Relaxed surfaces of CoGe (C2/m)

Miller indices refer to the conventional cell with roughly a = 11.6 Å, b = 3.8 Å, c = 4.9 Å, beta = 101.1°. A slab's termination, or an adsorbate's site, needn't be the most stable one. Unless it was free, the lattice is the bulk crystal's, which may come from another functional.

A (100) slab (8 Co and 8 Ge atoms), relaxed in RPBE with the first 10 atoms held:
16
Lattice="3.7861 0 0 0 4.9623 0 0 0 24.3605" pbc="T T F"
Ge 0 3.833 5.885
Co 0 1.336 6.263
Co 1.893 2.811 7.149
Ge 1.893 0.319 7.319
Ge 0 2.74 8.649
Co 1.893 1.518 9.457
Co 1.893 3.999 9.457
Ge 0 0.295 10.265
Ge 1.893 2.742 11.595
Co 1.893 0.274 11.741
Co 0 1.816 13.037
Ge 0 4.325 13.137
Ge 1.893 1.804 14.574
Co 0 3.1 15.222
Co 0 0.566 15.291
Ge 1.893 4.288 15.911

A (100) slab (8 Co and 8 Ge atoms), relaxed in RPBE with the first 11 atoms held:
16
Lattice="3.7861 0 0 0 4.9623 0 0 0 24.3605" pbc="T T F"
Ge 1.893 4.258 5.953
Co 0 0.539 6.576
Co 0 3.063 6.638
Ge 1.893 1.773 7.305
Ge 0 4.292 8.706
Co 0 1.798 8.852
Co 1.893 0.274 10.119
Ge 1.893 2.742 10.265
Ge 0 0.295 11.595
Co 1.893 1.518 12.403
Co 1.893 3.999 12.403
Ge 0 2.736 13.208
Ge 1.893 0.318 14.541
Co 1.893 2.81 14.71
Co 0 1.335 15.596
Ge 0 3.83 15.974

A (100) slab with H added as an adsorbate (16 Co, 16 Ge and 1 H atoms), relaxed in RPBE with the first 20 atoms held:
33
Lattice="3.7861 4.9623 0 -3.7861 4.9623 0 0 0 24.3605" pbc="T T F"
Ge 0 3.833 5.885
Ge 0 8.795 5.885
Co 0 1.336 6.263
Co 0 6.298 6.263
Co -1.893 2.811 7.149
Co 1.893 2.811 7.149
Ge -1.893 5.281 7.319
Ge 1.893 5.281 7.319
Ge 0 2.74 8.649
Ge 0 7.702 8.649
Co -1.893 3.999 9.457
Co 1.893 3.999 9.457
Co -1.893 6.48 9.457
Co 1.893 6.48 9.457
Ge 0 0.295 10.265
Ge 0 5.258 10.265
Ge -1.893 2.742 11.595
Ge 1.893 2.742 11.595
Co -1.893 5.237 11.741
Co 1.893 5.237 11.741
Co 0 1.809 13.044
Co 0 6.77 12.979
Ge 0 4.289 13.142
Ge 0 9.305 13.14
Ge -1.901 6.751 14.525
Ge 1.901 6.751 14.525
Co 0 5.516 15.209
Co 0 8.072 15.152
Co 0 3.066 15.365
Co 0 0.585 15.474
Ge -1.894 4.284 15.93
Ge 1.893 4.285 15.93
H 0 1.872 16.505

A (100) slab with H added as an adsorbate (16 Co, 16 Ge and 1 H atoms), relaxed in RPBE with the first 22 atoms held:
33
Lattice="3.7861 4.9623 0 -3.7861 4.9623 0 0 0 24.3605" pbc="T T F"
Ge -1.893 4.258 5.953
Ge 1.893 4.258 5.953
Co 0 0.539 6.576
Co 0 3.063 6.638
Co 0 5.501 6.576
Co 0 8.025 6.638
Ge -1.893 6.735 7.305
Ge 1.893 6.735 7.305
Ge 0 4.292 8.706
Ge 0 9.255 8.706
Co 0 1.798 8.852
Co 0 6.76 8.852
Co -1.893 5.237 10.119
Co 1.893 5.237 10.119
Ge -1.893 2.742 10.265
Ge 1.893 2.742 10.265
Ge 0 0.295 11.595
Ge 0 5.258 11.595
Co -1.893 3.999 12.403
Co 1.893 3.999 12.403
Co -1.893 6.48 12.403
Co 1.893 6.48 12.403
Ge 0.006 2.734 13.225
Ge -0.006 7.697 13.225
Ge -1.893 5.246 14.446
Ge 1.893 5.343 14.614
Co -1.893 2.799 14.716
Co 1.893 2.924 14.758
Co 0.13 1.4 15.614
Co -0.13 6.362 15.614
Ge -0.076 3.918 15.986
Ge 0.076 8.88 15.986
H -1.893 6.89 16.103

A (100) slab with H added as an adsorbate (16 Co, 16 Ge and 1 H atoms), relaxed in RPBE with the first 22 atoms held:
33
Lattice="3.7861 4.9623 0 -3.7861 4.9623 0 0 0 24.3605" pbc="T T F"
Ge -1.893 4.258 5.953
Ge 1.893 4.258 5.953
Co 0 0.539 6.576
Co 0 3.063 6.638
Co 0 5.501 6.576
Co 0 8.025 6.638
Ge -1.893 6.735 7.305
Ge 1.893 6.735 7.305
Ge 0 4.292 8.706
Ge 0 9.255 8.706
Co 0 1.798 8.852
Co 0 6.76 8.852
Co -1.893 5.237 10.119
Co 1.893 5.237 10.119
Ge -1.893 2.742 10.265
Ge 1.893 2.742 10.265
Ge 0 0.295 11.595
Ge 0 5.258 11.595
Co -1.893 3.999 12.403
Co 1.893 3.999 12.403
Co -1.893 6.48 12.403
Co 1.893 6.48 12.403
Ge 0 2.748 13.19
Ge 0 7.693 13.192
Ge -1.875 5.285 14.545
Ge 1.875 5.285 14.545
Co -1.883 2.812 14.709
Co 1.883 2.812 14.709
Co 0 6.254 15.646
Co 0 1.247 15.683
Ge 0 8.733 15.935
Ge 0 3.801 15.971
H 0 0.442 17.019

A (100) slab with S added as an adsorbate (16 Co, 16 Ge and 1 S atoms), relaxed in RPBE with the first 22 atoms held:
33
Lattice="3.7861 4.9623 0 -3.7861 4.9623 0 0 0 24.3605" pbc="T T F"
Ge -1.893 4.258 5.953
Ge 1.893 4.258 5.953
Co 0 0.539 6.576
Co 0 3.063 6.638
Co 0 5.501 6.576
Co 0 8.025 6.638
Ge -1.893 6.735 7.305
Ge 1.893 6.735 7.305
Ge 0 4.292 8.706
Ge 0 9.255 8.706
Co 0 1.798 8.852
Co 0 6.76 8.852
Co -1.893 5.237 10.119
Co 1.893 5.237 10.119
Ge -1.893 2.742 10.265
Ge 1.893 2.742 10.265
Ge 0 0.295 11.595
Ge 0 5.258 11.595
Co -1.893 3.999 12.403
Co 1.893 3.999 12.403
Co -1.893 6.48 12.403
Co 1.893 6.48 12.403
Ge -0.013 2.737 13.217
Ge 0.013 7.699 13.217
Ge 1.894 5.285 14.423
Ge -1.892 5.291 14.601
Co 1.894 2.743 14.719
Co -1.892 2.867 14.795
Co -0.108 1.281 15.748
Co 0.108 6.244 15.75
Ge 0.135 3.862 15.961
Ge -0.134 8.825 15.963
S 1.894 6.905 16.847

A (100) slab with S added as an adsorbate (16 Co, 16 Ge and 1 S atoms), relaxed in RPBE with the first 20 atoms held:
33
Lattice="3.7861 4.9623 0 -3.7861 4.9623 0 0 0 24.3605" pbc="T T F"
Ge 0 3.833 5.885
Ge 0 8.795 5.885
Co 0 1.336 6.263
Co 0 6.298 6.263
Co -1.893 2.811 7.149
Co 1.893 2.811 7.149
Ge -1.893 5.281 7.319
Ge 1.893 5.281 7.319
Ge 0 2.74 8.649
Ge 0 7.702 8.649
Co -1.893 3.999 9.457
Co 1.893 3.999 9.457
Co -1.893 6.48 9.457
Co 1.893 6.48 9.457
Ge 0 0.295 10.265
Ge 0 5.258 10.265
Ge -1.893 2.742 11.595
Ge 1.893 2.742 11.595
Co -1.893 5.237 11.741
Co 1.893 5.237 11.741
Co 0 6.77 12.917
Co -0.002 1.81 13.115
Ge 0.001 4.273 13.108
Ge 0 9.283 13.11
Ge -1.887 6.716 14.498
Ge 1.885 6.716 14.502
Co -0.002 8.067 15.116
Co -0.002 5.452 15.165
Co 0 2.978 15.544
Co 0 0.587 15.722
Ge -1.899 4.253 15.866
Ge 1.897 4.258 15.866
S 0.022 1.883 17.382
